Relaxed structures from a DFT study of interstitial H in amorphous Ga-Zn oxide (Ga:Zn = 2:1)

They can include metastable forms and reference structures, such as a clean host or a free molecule. Learned potentials proposed many of the starting structures, and made any amorphous part.

A periodic cell (Ga48HO96Zn24, charge -1), relaxed in r2SCAN:
169
Lattice="12.9388 0 0 0 12.9388 0 0 0 12.9388" pbc="T T T"
O 7.424 1.251 0.132
Zn 0.4 2.937 0.128
O 3.808 5.386 0.131
O 4.325 8.302 0.242
O 1.277 8.808 0.155
Ga 5.433 4.479 0.258
Zn 3.764 12.726 0.459
Ga 9.181 0.925 0.609
O 8.839 4.914 0.624
Zn 10.407 3.725 0.779
Ga 5.167 9.83 0.839
O 6.963 9.469 0.853
O 6.104 5.965 1.143
O 11.764 10.175 1.05
O 5.296 3.022 1.325
Ga 9.961 6.26 1.286
Ga 0.962 7.36 1.251
O 1.858 12.431 1.294
Ga 4.38 6.834 1.357
Ga 6.242 1.473 1.513
O 10.414 2.002 1.531
Ga 10.545 11.62 1.587
O 5.033 0.14 1.781
O 9.71 7.958 1.763
O 0.396 2.538 2.006
O 2.568 7.104 2.122
O 8.969 12.673 2.096
Zn 8.221 9.106 2.252
O 12.052 12.584 2.258
O 10.777 4.996 2.363
O 12.473 7.508 2.363
Ga 11.232 8.912 2.351
Ga 11.859 1.474 2.523
O 4.78 9.841 2.61
O 9.783 10.313 2.709
Ga 0.806 11.93 2.733
O 3.014 4.166 2.843
Zn 6.589 5.556 2.984
O 1.162 10.103 3.135
O 7.096 1.491 3.214
Ga 1.296 3.583 3.225
Zn 3.042 10.092 3.207
Zn 4.56 3.167 3.288
O 4.788 6.598 3.278
Ga 2.705 5.883 3.523
O 8.305 6.157 3.642
Ga 7.922 12.797 3.589
O 0.89 5.311 3.661
Zn 4.764 12.862 3.728
Ga 9.639 4.904 3.833
O 7.401 9.014 3.985
O 6.077 4.083 4.1
Zn 12.405 6.482 4.143
Ga 5.879 10.034 4.138
O 6.475 11.777 4.132
O 11.541 9.235 4.222
O 11.889 1.666 4.336
O 8.995 3.273 4.322
O 3.53 11.524 4.387
O 1.041 12.682 4.388
O 4.479 1.654 4.451
Ga 7.203 2.779 4.622
Zn 9.914 10.177 4.601
Ga 0.374 9.32 4.68
O 1.453 2.831 4.895
O 9.05 0.254 5.001
O 10.835 5.716 5.032
Ga 4.803 7.169 5.035
Zn 7.835 7.462 5.018
Zn 10.152 1.92 5.084
Ga 0.531 1.251 5.308
O 3.165 6.305 5.309
O 0.684 7.62 5.325
O 4.754 9.01 5.266
Ga 2.291 11.735 5.726
O 6.265 6.736 6.033
O 0.938 10.44 6.017
Zn 3.705 1.738 6.128
O 9.049 10.63 6.148
O 7.241 2.27 6.451
Ga 9.877 6.101 6.513
O 9.205 7.831 6.468
O 2.085 0.508 6.564
Ga 1.233 3.621 6.6
Ga 1.856 6.721 6.573
Ga 8.954 12.41 6.641
O 8.375 5.016 6.699
O 10.391 2.487 6.891
O 0.141 2.168 7.019
O 0.585 5.306 7.023
O 2.957 3.251 7.128
Zn 4.17 9.285 7.128
O 3.444 11.04 7.142
Zn 8.744 3.237 7.381
Ga 6.792 5.669 7.431
Ga 9.172 9.37 7.495
O 4.764 0.852 7.574
O 2.432 8.21 7.589
Zn 0.92 9.381 7.616
O 7.45 12.577 7.72
O 10.407 12.754 7.671
Ga 6.52 1.277 7.838
Ga 11.452 1.444 7.938
O 10.644 5.642 8.123
O 2.964 5.806 8.178
Ga 1.437 0.822 8.321
O 5.689 4.457 8.264
Ga 4.066 12.274 8.324
O 12.734 0.073 8.37
Ga 3.834 4.231 8.395
O 12.772 7.735 8.394
O 10.669 9.948 8.398
Ga 12.455 5.957 8.455
O 4.873 8.132 8.534
O 7.698 9.725 8.527
Ga 11.577 11.608 8.71
O 7.612 6.612 8.844
H 8.561 3.07 8.991
Ga 3.308 7.365 9.108
O 0.131 10.343 9.085
Ga 7.193 11.387 9.148
Zn 6.628 8.234 9.255
O 2.566 12.631 9.333
Ga 9.33 6.203 9.391
O 5.329 11.45 9.429
O 1.463 2.246 9.505
Ga 11.774 8.856 9.461
O 6.658 1.747 9.635
O 11.374 2.143 9.74
O 10.241 7.693 9.894
Zn 6.014 3.507 10.036
O 4.005 3.403 10.098
O 12.704 5.21 10.122
Zn 1.699 11.024 10.061
Zn 9.681 3.084 10.221
Zn 12.915 3.25 10.252
O 3.113 9.675 10.424
O 11.027 12.112 10.398
O 9.282 4.919 10.688
O 7.901 12.025 10.678
O 2.755 6.857 10.805
Ga 4.764 10.375 10.846
Ga 2.719 2.315 10.859
O 6.208 9.209 10.927
Zn 7.641 0.953 11.095
Ga 11.182 0.771 11.278
O 11.854 9.009 11.315
Zn 9.563 11.326 11.368
O 9.557 1.696 11.633
O 6.495 4.426 11.673
Ga 10.178 8.096 11.714
O 1.732 3.657 11.78
O 0.79 11.358 11.769
Ga 2.391 5.408 11.926
Ga 12.236 5.599 11.901
O 8.26 7.22 11.879
Ga 8.032 5.396 12.002
Zn 2.801 8.488 11.952
O 9.195 9.608 12.048
O 2.757 0.902 12.065
O 12.76 1.2 12.202
Ga 7.502 8.88 12.162
O 11.791 3.885 12.357
Ga 12.872 9.93 12.537
Ga 1.163 0.005 12.58
O 4.59 11.095 12.56
O 10.981 6.698 12.652
O 0.856 6.021 12.846
O 10.282 12.473 12.866

A periodic cell (Ga48HO96Zn24, charge -1), relaxed in HSE06:
169
Lattice="12.9388 0 0 0 12.9388 0 0 0 12.9388" pbc="T T T"
O 7.436 1.244 0.144
Zn 0.396 2.934 0.123
O 3.808 5.379 0.118
O 1.27 8.793 0.141
Ga 5.434 4.482 0.257
O 4.322 8.301 0.256
Zn 3.768 12.725 0.458
Ga 9.186 0.912 0.622
O 8.843 4.925 0.609
Zn 10.402 3.726 0.795
O 6.969 9.452 0.848
Ga 5.179 9.82 0.841
O 11.767 10.171 1.051
O 6.086 5.961 1.152
Ga 0.961 7.351 1.24
O 5.309 3.026 1.321
Ga 9.963 6.265 1.27
O 1.855 12.438 1.298
Ga 4.371 6.825 1.353
Ga 6.25 1.48 1.515
O 10.417 1.996 1.53
Ga 10.553 11.618 1.595
O 5.03 0.164 1.779
O 9.72 7.954 1.771
O 0.391 2.545 2.009
O 2.562 7.08 2.108
O 8.976 12.672 2.113
Ga 11.238 8.909 2.347
Zn 8.23 9.107 2.254
O 12.059 12.583 2.259
O 10.753 5.006 2.364
O 12.48 7.508 2.355
Ga 11.863 1.471 2.52
O 4.789 9.86 2.607
O 9.794 10.313 2.711
Ga 0.812 11.937 2.741
O 3.008 4.159 2.856
Zn 6.577 5.556 2.992
O 1.172 10.113 3.141
O 7.097 1.494 3.219
Ga 1.292 3.583 3.228
Zn 3.054 10.108 3.216
Zn 4.559 3.159 3.289
O 4.772 6.602 3.28
Ga 2.705 5.877 3.52
Ga 7.921 12.803 3.597
O 0.892 5.309 3.662
O 8.289 6.159 3.656
Zn 4.768 12.866 3.726
Ga 9.627 4.919 3.836
O 7.398 9.016 3.982
O 6.076 4.074 4.098
Zn 12.409 6.483 4.141
Ga 5.885 10.035 4.133
O 6.479 11.776 4.13
O 11.559 9.236 4.212
O 11.882 1.654 4.329
O 8.992 3.286 4.332
O 3.517 11.54 4.389
O 1.025 12.682 4.399
O 4.468 1.652 4.455
Ga 7.204 2.782 4.626
Zn 9.946 10.186 4.603
Ga 0.385 9.321 4.674
O 1.431 2.836 4.897
O 9.04 0.261 5.012
O 10.823 5.731 5.029
Ga 4.795 7.171 5.032
Zn 7.822 7.47 5.027
Zn 10.151 1.925 5.082
Ga 0.522 1.255 5.306
O 3.155 6.318 5.302
O 0.68 7.625 5.331
O 4.761 9.01 5.262
Ga 2.287 11.738 5.731
O 6.25 6.731 6.033
O 0.949 10.43 6.014
Zn 3.709 1.727 6.139
O 9.076 10.639 6.149
O 7.233 2.276 6.454
Ga 9.873 6.115 6.511
O 9.201 7.841 6.472
O 2.082 0.507 6.568
Ga 1.231 3.613 6.605
Ga 1.852 6.718 6.569
Ga 8.962 12.413 6.647
O 8.376 5.032 6.708
O 10.389 2.472 6.897
O 0.136 2.163 7.014
O 0.593 5.301 7.035
O 2.957 3.254 7.121
Zn 4.157 9.284 7.124
O 3.452 11.046 7.137
Zn 8.746 3.244 7.365
Ga 6.79 5.676 7.433
Ga 9.175 9.381 7.493
O 4.774 0.843 7.582
O 2.424 8.195 7.595
Zn 0.908 9.369 7.611
O 7.46 12.583 7.723
O 10.41 12.75 7.681
Ga 6.525 1.277 7.842
Ga 11.451 1.438 7.941
O 10.641 5.66 8.116
O 2.973 5.796 8.171
Ga 1.436 0.806 8.321
O 5.688 4.467 8.266
Ga 4.068 12.269 8.326
O 12.731 0.07 8.364
Ga 3.839 4.223 8.386
O 12.761 7.733 8.4
O 10.668 9.949 8.404
Ga 12.449 5.958 8.453
O 4.861 8.136 8.537
O 7.697 9.736 8.515
Ga 11.576 11.609 8.722
O 7.611 6.623 8.838
H 8.556 3.068 8.989
Ga 3.312 7.345 9.098
O 0.13 10.341 9.084
Ga 7.192 11.392 9.143
Zn 6.62 8.247 9.246
O 2.565 12.621 9.326
Ga 9.325 6.21 9.384
O 5.332 11.452 9.432
O 1.469 2.233 9.497
Ga 11.773 8.858 9.462
O 6.668 1.753 9.635
O 11.383 2.14 9.74
O 10.243 7.69 9.892
Zn 6.007 3.507 10.037
O 4.001 3.389 10.083
O 12.689 5.206 10.117
Zn 1.696 11.021 10.073
Zn 9.688 3.08 10.223
Zn 12.928 3.25 10.233
O 3.124 9.697 10.448
O 11.03 12.115 10.406
O 9.267 4.918 10.668
O 7.899 12.021 10.67
O 2.761 6.85 10.797
Ga 2.717 2.312 10.854
O 6.212 9.211 10.93
Ga 4.776 10.385 10.855
Zn 7.641 0.944 11.101
Ga 11.185 0.775 11.276
O 11.852 9.01 11.311
Zn 9.557 11.332 11.377
O 9.561 1.683 11.629
O 6.494 4.432 11.677
Ga 10.179 8.094 11.704
O 1.731 3.658 11.766
O 0.789 11.354 11.784
Ga 2.39 5.407 11.921
Ga 12.235 5.592 11.898
O 8.26 7.216 11.875
Zn 2.808 8.485 11.948
Ga 8.035 5.396 11.99
O 9.194 9.6 12.034
O 2.752 0.902 12.059
O 12.759 1.192 12.204
Ga 7.507 8.874 12.158
O 11.788 3.891 12.372
Ga 12.87 9.922 12.538
Ga 1.162 0.002 12.584
O 10.981 6.697 12.64
O 4.613 11.094 12.57
O 0.855 6.019 12.832
O 10.274 12.463 12.88
